Relaxed structures from a DFT study of the etch step (*Si)(*SiH)2SiH + HCl(g) → (*SiH)2SiHCl + *SiH (HCl breaking the Si-Si back bond) on Si(110), with one H on each top Si atom

They can include metastable forms, forms that only their symmetry keeps from distorting, and reference structures, such as a clean host or a free molecule. Many lattices were held, and may come from another functional. Learned potentials proposed many of the starting structures, and made any amorphous part.

A slab (1 Cl, 25 H and 60 Si atoms), relaxed in r2SCAN+rVV10 with the first 24 atoms held:
86
Lattice="11.531 0 0 0 10.8715 0 0 0 25" pbc="T T F"
H 0 0.874 6
H 3.844 0.874 6
H 7.687 0.874 6
H 1.922 3.203 6
H 5.766 3.203 6
H 9.609 3.203 6
H 0 6.309 6
H 3.844 6.309 6
H 7.687 6.309 6
H 1.922 8.639 6
H 5.766 8.639 6
H 9.609 8.639 6
Si 0 0 7.214
Si 3.844 0 7.214
Si 7.687 0 7.214
Si 1.922 4.077 7.214
Si 5.766 4.077 7.214
Si 9.609 4.077 7.214
Si 0 5.436 7.214
Si 3.844 5.436 7.214
Si 7.687 5.436 7.214
Si 1.922 9.513 7.214
Si 5.766 9.513 7.214
Si 9.609 9.513 7.214
Si 0 1.36 9.127
Si 3.843 1.36 9.125
Si 7.688 1.36 9.125
Si 1.922 2.718 9.127
Si 5.766 2.717 9.125
Si 9.609 2.718 9.127
Si 0 6.795 9.126
Si 3.844 6.796 9.126
Si 7.687 6.796 9.126
Si 1.921 8.153 9.127
Si 5.766 8.154 9.127
Si 9.61 8.153 9.127
Si 0 0 11.044
Si 1.922 4.077 11.045
Si 5.766 4.078 11.042
Si 9.609 4.078 11.045
Si 0 5.435 11.044
Si 3.844 5.436 11.044
Si 7.687 5.436 11.044
Si 1.921 9.512 11.044
Si 5.766 9.513 11.045
Si 9.611 9.512 11.044
Si 3.843 10.87 11.041
Si 7.688 10.87 11.041
Si 0 1.359 12.963
Si 3.842 1.356 12.958
Si 7.691 1.356 12.959
Si 1.922 2.717 12.963
Si 5.766 2.71 12.953
Si 9.61 2.717 12.963
Si 0.001 6.793 12.962
Si 3.846 6.799 12.961
Si 7.686 6.799 12.961
Si 1.921 8.153 12.963
Si 5.766 8.161 12.969
Si 9.611 8.153 12.963
Si 5.766 4.095 14.848
Si 1.922 4.084 14.872
Si 9.61 4.084 14.871
Si 0.001 5.426 14.873
Si 3.841 5.43 14.869
Si 7.691 5.43 14.868
Si 1.922 9.521 14.871
Si 5.766 9.529 14.882
Si 9.611 9.52 14.871
Si 0.001 10.862 14.871
Si 3.841 10.865 14.87
Si 7.692 10.865 14.87
H 0 0.864 16.084
H 3.825 0.877 16.074
H 7.708 0.877 16.074
H 1.928 3.214 16.087
H 5.766 3.22 16.067
H 9.605 3.214 16.086
H 0.001 6.299 16.086
H 3.854 6.297 16.085
H 7.678 6.297 16.085
H 1.924 8.648 16.084
H 9.609 8.648 16.084
H 5.766 8.655 16.093
H 5.767 2.028 17.54
Cl 5.765 1.264 18.573

A slab (1 Cl, 25 H and 60 Si atoms), relaxed in r2SCAN+rVV10 with the first 24 atoms held:
86
Lattice="11.531 0 0 0 10.8715 0 0 0 25" pbc="T T F"
H 0 0.874 6
H 3.844 0.874 6
H 7.687 0.874 6
H 1.922 3.203 6
H 5.766 3.203 6
H 9.609 3.203 6
H 0 6.309 6
H 3.844 6.309 6
H 7.687 6.309 6
H 1.922 8.639 6
H 5.766 8.639 6
H 9.609 8.639 6
Si 0 0 7.214
Si 3.844 0 7.214
Si 7.687 0 7.214
Si 1.922 4.077 7.214
Si 5.766 4.077 7.214
Si 9.609 4.077 7.214
Si 0 5.436 7.214
Si 3.844 5.436 7.214
Si 7.687 5.436 7.214
Si 1.922 9.513 7.214
Si 5.766 9.513 7.214
Si 9.609 9.513 7.214
Si 0 1.36 9.127
Si 3.843 1.36 9.125
Si 7.687 1.36 9.125
Si 1.921 2.718 9.127
Si 5.765 2.717 9.126
Si 9.609 2.718 9.127
Si 0 6.795 9.126
Si 3.843 6.796 9.126
Si 7.687 6.796 9.126
Si 1.921 8.153 9.127
Si 5.765 8.154 9.127
Si 9.609 8.153 9.127
Si -0.001 0 11.044
Si 3.842 -0.001 11.04
Si 1.921 4.079 11.045
Si 5.764 4.079 11.042
Si 9.608 4.078 11.045
Si -0.001 5.435 11.043
Si 3.843 5.438 11.045
Si 7.686 5.437 11.044
Si 1.92 9.512 11.044
Si 5.764 9.514 11.045
Si 9.609 9.512 11.044
Si 7.687 10.87 11.04
Si -0.001 1.359 12.962
Si 3.84 1.358 12.956
Si 7.688 1.357 12.956
Si 1.92 2.718 12.962
Si 5.764 2.712 12.954
Si 9.608 2.717 12.962
Si 3.845 6.8 12.963
Si 7.683 6.8 12.961
Si 11.53 6.794 12.962
Si 1.919 8.153 12.964
Si 5.764 8.164 12.97
Si 9.609 8.153 12.962
Si 1.919 4.085 14.872
Si 5.763 4.094 14.852
Si 9.607 4.084 14.871
Si 3.838 5.429 14.87
Si 7.688 5.43 14.869
Si 11.528 5.427 14.872
Si 1.92 9.522 14.871
Si 5.764 9.534 14.885
Si 9.609 9.521 14.869
Si 3.837 10.868 14.867
Si 7.691 10.867 14.868
Si 11.529 10.863 14.871
H 3.811 0.885 16.067
H 7.716 0.883 16.068
H 11.529 0.864 16.085
H 1.923 3.214 16.087
H 5.765 3.221 16.072
H 9.603 3.215 16.086
H 3.849 6.297 16.087
H 7.679 6.297 16.085
H 11.528 6.3 16.084
H 9.606 8.65 16.083
H 1.926 8.653 16.087
H 5.764 8.657 16.094
H 5.754 1.9 17.48
Cl 5.75 1.107 18.49

A slab (1 Cl, 25 H and 60 Si atoms), relaxed in r2SCAN+rVV10 with the first 24 atoms held:
86
Lattice="11.531 0 0 0 10.8715 0 0 0 25" pbc="T T F"
H 0 0.874 6
H 3.844 0.874 6
H 7.687 0.874 6
H 1.922 3.203 6
H 5.766 3.203 6
H 9.609 3.203 6
H 0 6.309 6
H 3.844 6.309 6
H 7.687 6.309 6
H 1.922 8.639 6
H 5.766 8.639 6
H 9.609 8.639 6
Si 0 0 7.214
Si 3.844 0 7.214
Si 7.687 0 7.214
Si 1.922 4.077 7.214
Si 5.766 4.077 7.214
Si 9.609 4.077 7.214
Si 0 5.436 7.214
Si 3.844 5.436 7.214
Si 7.687 5.436 7.214
Si 1.922 9.513 7.214
Si 5.766 9.513 7.214
Si 9.609 9.513 7.214
Si 0 1.36 9.127
Si 3.844 1.36 9.125
Si 7.688 1.36 9.125
Si 1.922 2.718 9.127
Si 5.766 2.717 9.126
Si 9.61 2.718 9.127
Si 0 6.795 9.126
Si 3.844 6.796 9.126
Si 7.688 6.796 9.126
Si 1.922 8.153 9.127
Si 5.766 8.154 9.127
Si 9.61 8.153 9.127
Si 0.001 -0.001 11.044
Si 1.923 4.079 11.045
Si 5.767 4.079 11.042
Si 9.61 4.079 11.044
Si 0.001 5.436 11.044
Si 3.846 5.438 11.045
Si 7.688 5.437 11.045
Si 1.922 9.512 11.044
Si 5.766 9.513 11.045
Si 9.611 9.512 11.044
Si 3.844 10.87 11.039
Si 7.689 10.87 11.039
Si 0.002 1.359 12.962
Si 3.843 1.358 12.956
Si 7.691 1.358 12.955
Si 1.923 2.718 12.961
Si 5.767 2.712 12.954
Si 9.612 2.718 12.961
Si 0.002 6.793 12.962
Si 3.848 6.799 12.964
Si 7.686 6.799 12.963
Si 1.923 8.153 12.963
Si 5.767 8.164 12.971
Si 9.612 8.153 12.963
Si 1.924 4.083 14.871
Si 5.768 4.091 14.854
Si 9.612 4.083 14.871
Si 0.003 5.425 14.871
Si 3.843 5.427 14.871
Si 7.693 5.428 14.871
Si 1.922 9.521 14.87
Si 5.767 9.535 14.885
Si 9.612 9.521 14.871
Si 0.001 10.863 14.871
Si 3.839 10.867 14.866
Si 7.695 10.868 14.866
H 0.002 0.865 16.084
H 3.813 0.886 16.066
H 7.72 0.886 16.065
H 1.927 3.211 16.085
H 5.768 3.217 16.074
H 9.608 3.211 16.085
H 0.002 6.297 16.085
H 3.853 6.292 16.089
H 7.683 6.294 16.088
H 1.925 8.65 16.085
H 5.767 8.66 16.095
H 9.607 8.651 16.086
H 5.765 1.808 17.465
Cl 5.779 1.069 18.515

A slab (1 Cl, 25 H and 60 Si atoms), relaxed in r2SCAN+rVV10 with the first 24 atoms held:
86
Lattice="11.531 0 0 0 10.8715 0 0 0 25" pbc="T T F"
H 0 0.874 6
H 3.844 0.874 6
H 7.687 0.874 6
H 1.922 3.203 6
H 5.766 3.203 6
H 9.609 3.203 6
H 0 6.31 6
H 3.844 6.31 6
H 7.687 6.31 6
H 1.922 8.639 6
H 5.766 8.639 6
H 9.609 8.639 6
Si 0 0 7.214
Si 3.844 0 7.214
Si 7.687 0 7.214
Si 1.922 4.077 7.214
Si 5.766 4.077 7.214
Si 9.609 4.077 7.214
Si 0 5.436 7.214
Si 3.844 5.436 7.214
Si 7.687 5.436 7.214
Si 1.922 9.513 7.214
Si 5.766 9.513 7.214
Si 9.609 9.513 7.214
Si 0 1.361 9.127
Si 3.84 1.357 9.126
Si 7.691 1.357 9.127
Si 1.922 2.719 9.129
Si 5.766 2.707 9.108
Si 9.609 2.719 9.129
Si 0 6.794 9.129
Si 3.843 6.797 9.131
Si 7.689 6.797 9.131
Si 1.919 8.155 9.129
Si 5.766 8.152 9.124
Si 9.612 8.156 9.129
Si 1.926 4.079 11.046
Si 5.766 4.073 11.005
Si 9.606 4.079 11.046
Si 0 5.432 11.048
Si 3.848 5.432 11.048
Si 7.684 5.433 11.049
Si 1.914 9.511 11.049
Si 5.766 9.514 11.037
Si 9.618 9.512 11.049
Si 3.84 10.864 11.041
Si 7.692 10.865 11.042
Si 0.001 0.013 11.052
Si 5.766 2.677 12.878
Si 3.839 1.344 12.964
Si 7.693 1.344 12.965
Si 0 1.391 12.965
Si 1.94 2.728 12.968
Si 9.591 2.728 12.969
Si 0.001 6.779 12.973
Si 3.857 6.796 12.966
Si 7.675 6.796 12.967
Si 1.92 8.144 12.963
Si 9.612 8.144 12.964
Si 5.766 8.165 12.957
H 5.766 3.607 14.045
Si 0.001 0.011 14.854
Si 1.958 4.078 14.89
Si 9.573 4.078 14.89
Si 0 5.393 14.877
Si 1.909 9.527 14.862
Si 5.766 9.518 14.876
Si 9.624 9.527 14.863
Si 3.839 10.853 14.879
Si 7.694 10.852 14.879
Si 3.724 5.638 15.013
Si 7.808 5.638 15.013
H 3.2 6.681 15.95
H 8.331 6.682 15.95
H 7.712 0.85 16.092
H 0.001 0.867 16.078
H 3.82 0.85 16.091
H 1.954 3.201 16.099
H 9.577 3.201 16.099
Si 5.766 5.079 16.075
H 0.001 6.269 16.089
H 5.766 8.62 16.074
H 1.871 8.687 16.095
H 9.662 8.687 16.096
Cl 5.767 3.123 16.779
H 5.765 5.904 17.315
